Relaxed structures from a DFT study of an O vacancy near the interface of amorphous HfO2 on amorphous In3GaZn2O8

They can include metastable forms and reference structures, such as a clean host or a free molecule. Learned potentials proposed many of the starting structures, and made any amorphous part.

A periodic cell (Ga10Hf40In30O159Zn20), relaxed in HSE06:
259
Lattice="11 0 0 0 11 0 0 0 26.6804" pbc="T T T"
O 4.339 5.785 0.322
In 1.715 9.245 0.261
O 5.043 0.032 0.528
O 3.475 8.291 0.714
Ga 0.831 4.077 0.752
O 10.509 5.398 0.916
In 9.64 1.823 0.954
Zn 5.069 1.889 1.107
O 0.404 7.79 1.114
O 7.033 5.312 1.426
Zn 6.901 7.399 1.417
O 7.428 9.678 1.466
O 8.854 7.36 1.561
In 9.609 9.402 1.79
In 1.905 0.945 1.927
O 0.603 2.59 1.912
O 0.697 10.219 1.895
O 1.94 5.069 1.964
In 4.85 9.525 1.957
In 3.66 6.532 2.102
Zn 7.215 0.416 2.307
O 3.562 2.157 2.436
Zn 5.939 4.138 2.442
In 8.898 5.279 2.353
Ga 0.731 6.464 2.397
O 9.233 0.416 2.482
O 6.449 2.292 2.512
O 9.176 3.217 2.774
O 5.378 7.633 2.755
O 3.109 10.414 2.922
Zn 3.024 3.825 3.269
O 2.115 7.367 3.259
O 4.606 5.045 3.44
O 5.763 10.711 3.551
O 10.49 5.988 3.654
In 1.522 9.258 3.691
Zn 4.202 0.848 3.851
O 10.246 9.107 3.883
Zn 7.768 2.451 3.973
In 0.004 3.354 4.006
O 7.893 5.636 4.242
O 0.65 1.287 4.318
In 9.93 0.124 4.526
In 5.757 6.589 4.662
In 9.223 7.398 4.671
O 1.849 3.999 4.756
O 7.997 0.687 4.944
O 7.265 8.108 4.867
In 6.616 9.945 5.327
O 3.456 1.316 5.512
O 9.802 3.687 5.642
O 7.065 3.106 5.687
O 3.817 6.912 5.672
O 1.827 9.301 5.741
Ga 8.09 4.665 5.857
In 2.598 5.261 6.222
In 1.515 1.106 6.261
O 4.724 9.712 6.323
O 6.316 5.528 6.354
O 10.632 0.019 6.535
Ga 3.334 8.473 6.513
O 9.888 7.913 6.553
Ga 4.246 0.407 6.92
Zn 5.508 3.603 6.882
In 7.615 1.431 6.954
Zn 0.301 9.161 6.981
O 7.425 10.367 7.207
O 5.557 1.576 7.404
O 3.834 4.267 7.499
O 8.81 5.304 7.459
O 1.017 5.502 7.485
In 10.572 3.962 7.667
O 2.726 0.275 7.918
O 0.844 2.237 7.924
Ga 9.146 7.035 7.947
O 9.072 2.307 8.07
Zn 6.361 6.06 8.175
O 2.808 8.105 8.245
In 10.294 0.572 8.574
O 7.537 7.556 8.746
O 6.333 4.086 8.812
O 0.469 9.756 8.868
Zn 1.473 6.711 8.978
In 7.034 9.663 9.095
O 10.411 7.015 9.292
Zn 5.422 1.319 9.421
Zn 2.129 1.923 9.366
In 4.305 4.462 9.548
In 2.609 9.774 9.533
O 5.025 10.384 9.581
O 7.29 1.255 9.732
In 8.021 3.359 9.746
O 9.033 10.042 9.745
O 10.034 4.231 9.79
O 5.266 6.423 9.83
O 3.985 2.452 9.894
O 2.658 5.646 10.252
Ga 10.499 8.796 10.264
O 10.42 1.194 10.522
O 2.318 0.436 10.744
O 1.333 8.031 10.713
Ga 9.799 5.899 10.779
In 7.002 7.057 10.99
In 3.768 7.174 11.132
O 1.647 2.952 11.189
O 8.006 5.271 11.158
O 6.664 9.08 11.183
In 8.517 0.586 11.261
O 9.166 7.66 11.328
O 3.582 9.139 11.544
Ga 5.168 10.128 11.547
In 10.609 3.023 11.582
Zn 0.758 0.38 11.849
O 8.514 2.711 11.766
In 3.569 1.908 11.933
O 4.039 4.058 12.116
In 2.029 4.77 12.11
O 10.8 9.681 12.084
O 5.43 0.874 12.236
O 10.874 5.229 12.166
O 5.398 6.74 12.542
In 1.32 8.319 12.787
Zn 8.043 4.218 12.896
In 9.123 8.799 13.086
O 8.102 10.743 13.072
O 10.821 1.507 13.155
O 2.589 6.584 13.177
Ga 4.968 5.09 13.279
O 2.61 1.001 13.566
O 5.217 9.858 13.683
O 6.392 4.094 13.794
O 10.697 7.49 13.861
O 1.225 3.929 13.953
Zn 5.866 8.041 13.97
O 7.728 7.746 14.09
Hf 6.381 0.392 14.259
Zn 3.38 10.371 14.343
O 9.187 4.618 14.411
Hf 10.97 5.58 14.372
O 2.236 8.772 14.646
Zn 9.759 0.729 14.69
Hf 1.182 2.026 14.687
O 4.321 5.296 15.015
O 5.222 1.916 15.091
Hf 3.123 6.989 15.338
O 0.47 10.964 15.408
O 8.114 0.295 15.502
O 10.419 2.447 15.628
Zn 8.296 6.731 15.568
O 4.884 7.966 15.66
Hf 5.847 3.881 15.768
O 1.475 5.914 15.825
O 2.457 2.389 16.231
O 5.82 10.752 16.184
O 10.005 5.961 16.261
O 3.102 10.737 16.296
O 7.503 2.772 16.355
Hf 9.242 3.863 16.417
O 6.986 5.43 16.385
Hf 1.358 9.753 16.68
Hf 4.344 1.217 16.848
O 7.639 7.939 17.056
Hf 5.805 8.915 17.185
O 4.698 3.377 17.339
O 2.461 7.836 17.256
Hf 7.798 0.871 17.382
O 10.762 8.346 17.357
O 0.125 4.101 17.587
Hf 0.634 6.445 17.641
Hf 1.999 3.319 17.914
O 9.308 1.988 18.201
O 8.625 4.607 18.223
O 5.939 1.255 18.347
Hf 7.097 6.022 18.349
Hf 9.032 8.863 18.332
O 5.307 7.382 18.422
O 4.5 9.882 18.52
O 7.226 10.024 18.48
O 1.249 10.695 18.475
O 3.362 1.897 18.678
O 2.168 5.192 18.7
O 0.9 2.155 19.151
Hf 10.456 0.539 19.258
O 5.981 4.821 19.325
Hf 5.246 3.003 19.445
Hf 10.063 3.666 19.426
Hf 3.622 8.148 19.393
O 10.685 5.884 19.49
O 8.348 7.217 19.494
O 1.508 7.73 19.741
O 10.033 9.472 19.983
Hf 5.875 10.696 20.019
Hf 2.477 0.703 20.09
O 6.833 2.458 20.509
Hf 1.528 5.791 20.628
O 4.509 1.033 20.727
O 9.818 1.954 20.702
O 8.723 4.511 20.723
O 3.624 6.558 20.65
O 2.709 9.732 20.73
O 5.056 9.025 20.903
O 0.626 0.193 21.025
O 0.475 4.009 21.035
O 4.3 3.691 21.149
Hf 9.306 6.353 21.122
Hf 0.709 9.085 21.191
O 7.323 10.619 21.351
O 2.296 1.938 21.725
O 0.11 6.989 21.872
Hf 7.497 3.504 21.996
Hf 0.31 2.159 22.078
O 8.052 7.612 22.101
Hf 4.392 5.495 22.226
O 6.41 5.218 22.387
O 2.257 5.64 22.53
Hf 3.898 9.149 22.596
Hf 4.156 2.154 22.653
Hf 8.207 9.527 22.659
O 1.965 8.567 22.82
O 10.222 9.407 22.793
O 4.209 0.043 23.121
O 8.857 5.359 23.072
O 6.199 2.365 23.253
O 8.902 2.621 23.275
O 4.786 7.379 23.267
O 4.04 4.055 23.636
O 0.595 0.688 23.721
O 0.427 3.258 23.817
Hf 7.273 6.589 23.797
Hf 1.353 6.87 23.817
O 8.616 10.917 24.24
O 7.279 8.65 24.26
Hf 9.719 4.222 24.549
O 3.211 1.833 24.562
Hf 7.541 1.708 24.668
Hf 10.513 10.256 24.683
O 3.75 9.213 24.846
O 6.14 0.203 24.941
O 10.938 5.919 24.905
O 5.763 5.816 24.999
O 2.813 6.315 25.041
O 0.591 8.516 25.236
Hf 4.131 0.128 25.265
Hf 1.17 1.91 25.257
O 8.035 3.517 25.474
O 8.425 6.253 25.476
Hf 3.849 4.347 25.602
Hf 4.495 7.403 25.585
Hf 7.301 9.903 26.073
O 10.85 0.578 26.19
O 10.593 3.129 26.208
O 9.301 9.158 26.211
O 2.162 3.521 26.277
Zn 6.76 4.693 26.303
O 5.265 3.201 26.407
Hf 10.031 7.119 26.358
O 2.38 0.3 26.504
O 7.96 0.972 26.621
O 6.046 8.315 26.554

A periodic cell (Ga10Hf40In30O159Zn20, charge +1, net moment 1 μB), relaxed in HSE06:
259
Lattice="11 0 0 0 11 0 0 0 26.6804" pbc="T T T"
O 4.348 5.77 0.321
In 1.724 9.238 0.275
O 5.051 0.014 0.533
O 3.49 8.281 0.715
Ga 0.836 4.066 0.755
O 10.512 5.383 0.912
In 9.645 1.812 0.958
Zn 5.07 1.876 1.105
O 0.419 7.772 1.112
O 7.034 5.304 1.429
Zn 6.912 7.396 1.427
O 7.444 9.662 1.467
O 8.868 7.351 1.563
In 9.628 9.39 1.799
O 0.603 2.58 1.91
O 0.714 10.195 1.918
In 1.901 0.932 1.959
O 1.945 5.054 1.971
In 4.848 9.516 1.972
In 3.67 6.516 2.101
Zn 7.223 0.397 2.31
In 8.902 5.271 2.348
O 3.564 2.147 2.433
Zn 5.945 4.125 2.449
Ga 0.744 6.455 2.402
O 9.244 0.403 2.485
O 6.449 2.275 2.511
O 9.178 3.209 2.775
O 5.384 7.623 2.759
O 3.117 10.402 2.951
Zn 3.028 3.812 3.279
O 2.132 7.349 3.266
O 4.609 5.035 3.446
O 5.777 10.697 3.56
O 10.504 5.968 3.655
In 1.55 9.234 3.736
Zn 4.228 0.851 3.843
O 10.27 9.098 3.898
Zn 7.773 2.43 3.964
In -0.001 3.37 4
O 7.905 5.639 4.235
O 0.66 1.298 4.31
In 9.95 0.121 4.528
In 5.762 6.584 4.661
In 9.233 7.39 4.673
O 1.854 3.969 4.775
O 8.016 0.674 4.946
O 7.272 8.097 4.884
In 6.63 9.937 5.34
O 3.472 1.331 5.496
O 7.075 3.094 5.671
O 9.809 3.695 5.651
O 3.84 6.897 5.722
Ga 8.095 4.659 5.842
O 1.854 9.218 5.794
In 2.6 5.252 6.222
In 1.527 1.2 6.253
O 6.315 5.496 6.333
O 4.737 9.71 6.351
O 10.671 0.047 6.539
O 9.889 7.938 6.551
Ga 3.373 8.449 6.584
Ga 4.251 0.417 6.902
In 7.625 1.437 6.946
Zn 5.505 3.593 6.854
Zn 0.3 9.184 6.977
O 7.442 10.376 7.214
O 5.566 1.575 7.401
O 8.797 5.334 7.448
O 3.823 4.227 7.489
O 1.014 5.528 7.477
In 10.557 3.991 7.673
O 2.722 0.321 7.892
O 0.845 2.285 7.931
Ga 9.144 7.067 7.941
O 9.071 2.312 8.078
Zn 6.434 6.039 8.142
O 2.92 8.102 8.373
In 10.307 0.587 8.573
O 7.542 7.58 8.746
O 6.347 4.068 8.796
O 0.493 9.756 8.88
Zn 1.429 6.707 8.982
In 7.041 9.692 9.101
O 10.403 7.035 9.291
Zn 5.419 1.337 9.413
Zn 2.109 2.008 9.389
In 4.329 4.455 9.521
In 2.612 9.885 9.498
O 4.997 10.402 9.583
O 7.284 1.243 9.749
O 9.05 10.058 9.746
In 8.022 3.355 9.755
O 10.021 4.253 9.793
O 5.308 6.407 9.755
O 3.988 2.465 9.911
O 2.68 5.646 10.224
Ga 10.503 8.803 10.272
O 10.429 1.226 10.518
O 2.307 0.493 10.75
O 1.331 7.974 10.742
Ga 9.785 5.919 10.783
In 3.759 7.32 10.775
In 6.984 7.073 10.991
O 1.638 2.996 11.188
O 7.987 5.292 11.158
O 6.63 9.092 11.167
In 8.539 0.603 11.262
O 9.151 7.677 11.326
O 3.546 9.166 11.547
Ga 5.143 10.152 11.543
In 10.61 3.054 11.602
Zn 0.748 0.387 11.846
O 8.517 2.73 11.78
In 3.553 1.938 11.953
O 4.012 4.065 12.137
In 2.031 4.821 12.093
O 10.801 9.684 12.07
O 5.413 0.891 12.246
O 10.869 5.258 12.164
O 5.247 6.799 12.461
In 1.311 8.323 12.8
Zn 8.07 4.263 12.9
In 9.097 8.805 13.086
O 8.086 10.748 13.061
O 10.801 1.495 13.155
Ga 4.963 5.143 13.228
O 2.257 6.489 13.418
O 2.585 1.012 13.578
O 5.191 9.873 13.679
O 6.398 4.17 13.767
O 1.191 3.909 13.946
O 10.648 7.564 13.917
Zn 5.797 8.035 13.924
O 7.663 7.732 14.041
Hf 6.364 0.399 14.225
Zn 3.361 10.382 14.343
O 9.225 4.711 14.396
Hf 0.06 5.654 14.373
Zn 9.737 0.726 14.674
Hf 1.146 2.044 14.683
O 2.228 8.789 14.672
O 4.33 5.332 14.987
O 5.222 1.949 15.066
Hf 3.086 6.976 15.367
O 8.101 0.277 15.493
Zn 8.311 6.729 15.502
O 0.42 10.96 15.456
O 10.361 2.45 15.621
Hf 5.813 3.919 15.724
O 4.862 7.985 15.655
O 1.498 5.851 15.935
O 2.436 2.398 16.228
O 5.811 10.791 16.178
O 7.493 2.796 16.326
O 10.028 5.995 16.282
O 3.094 10.754 16.306
Hf 9.252 3.931 16.371
O 7.009 5.426 16.364
Hf 1.367 9.756 16.677
Hf 4.31 1.263 16.816
O 7.643 7.939 17.035
Hf 5.813 8.923 17.143
Hf 7.697 0.973 17.311
O 4.691 3.404 17.316
O 2.454 7.844 17.28
O 10.75 8.363 17.394
O 0.076 4.05 17.598
Hf 0.638 6.468 17.691
Hf 1.958 3.313 17.915
O 9.255 1.834 18.249
O 8.601 4.547 18.213
O 5.898 1.282 18.31
Hf 7.088 5.994 18.325
O 5.335 7.385 18.4
Hf 9.002 8.77 18.363
O 7.341 10.103 18.45
O 4.559 9.867 18.515
O 1.239 10.686 18.486
O 3.342 1.913 18.674
O 2.152 5.164 18.723
O 0.874 2.131 19.167
Hf 10.472 0.511 19.322
O 5.966 4.826 19.322
Hf 5.22 3.016 19.44
Hf 10.043 3.636 19.435
Hf 3.646 8.139 19.391
O 10.673 5.856 19.5
O 8.371 7.181 19.467
O 1.498 7.703 19.735
O 10.008 9.498 19.983
Hf 5.895 10.712 20.013
Hf 2.487 0.696 20.095
O 6.811 2.436 20.486
Hf 1.531 5.769 20.645
O 3.636 6.559 20.649
O 4.51 1.019 20.713
O 9.819 1.934 20.73
O 8.702 4.489 20.713
O 2.717 9.713 20.71
O 5.078 9.038 20.895
O 0.642 0.174 21.043
O 0.452 4.003 21.045
O 4.297 3.685 21.15
Hf 9.318 6.312 21.157
Hf 0.725 9.058 21.198
O 7.341 10.606 21.34
O 2.299 1.933 21.722
O 0.119 6.975 21.875
Hf 7.487 3.468 21.989
Hf 0.317 2.155 22.106
O 8.057 7.596 22.077
Hf 4.403 5.49 22.234
O 6.422 5.191 22.389
O 2.269 5.631 22.534
Hf 3.918 9.139 22.594
Hf 4.157 2.145 22.664
Hf 8.221 9.511 22.654
O 1.979 8.556 22.806
O 10.236 9.389 22.788
O 4.211 0.035 23.118
O 8.88 5.355 23.064
O 6.201 2.338 23.244
O 8.903 2.616 23.276
O 4.808 7.369 23.256
O 4.051 4.043 23.637
O 0.602 0.681 23.729
O 0.435 3.251 23.828
Hf 7.282 6.575 23.798
Hf 1.367 6.863 23.833
O 8.627 10.904 24.232
O 7.3 8.631 24.252
O 3.219 1.821 24.566
Hf 9.722 4.214 24.562
Hf 7.547 1.691 24.672
Hf 10.522 10.242 24.688
O 3.767 9.197 24.837
O 6.147 0.185 24.942
O 10.953 5.907 24.907
O 5.774 5.807 24.997
O 2.83 6.304 25.039
O 0.611 8.506 25.235
Hf 4.138 0.112 25.271
Hf 1.178 1.892 25.274
O 8.035 3.502 25.475
O 8.441 6.224 25.468
Hf 3.855 4.332 25.606
Hf 4.51 7.393 25.593
Hf 7.314 9.887 26.076
O 10.859 0.555 26.198
O 10.595 3.111 26.208
O 9.313 9.142 26.208
O 2.165 3.513 26.277
Zn 6.763 4.68 26.309
O 5.271 3.184 26.403
Hf 10.041 7.106 26.361
O 2.389 0.29 26.512
O 6.067 8.297 26.548
O 7.971 0.955 26.618
